Relaxed crystal structures

HgZn2F6 (P-31m), relaxed in r2SCAN:
{"group": "P-31m", "cell": {"a": 5.309, "c": 4.848}, "sites": [["Hg", "1a", 0, 0, 0], ["Zn", "2d", "1/3", "2/3", 0.5], ["F", "6k", 0.3579, 0, 0.2756]]}

AgZnF3 (R-3c), relaxed in r2SCAN:
{"group": "R-3c", "cell": {"a": 5.628, "c": 13.587}, "sites": [["Ag", "6a", 0, 0, 0.25], ["Zn", "6b", 0, 0, 0], ["F", "18e", 0.4263, 0, 0.25]]}

HgZnF3 (P-31m), relaxed in r2SCAN:
{"group": "P-31m", "cell": {"a": 5.249, "c": 7.642}, "sites": [["Hg", "2e", 0, 0, 0.3332], ["Zn", "2c", "1/3", "2/3", 0], ["F", "6k", 0.3556, 0, 0.1449]]}
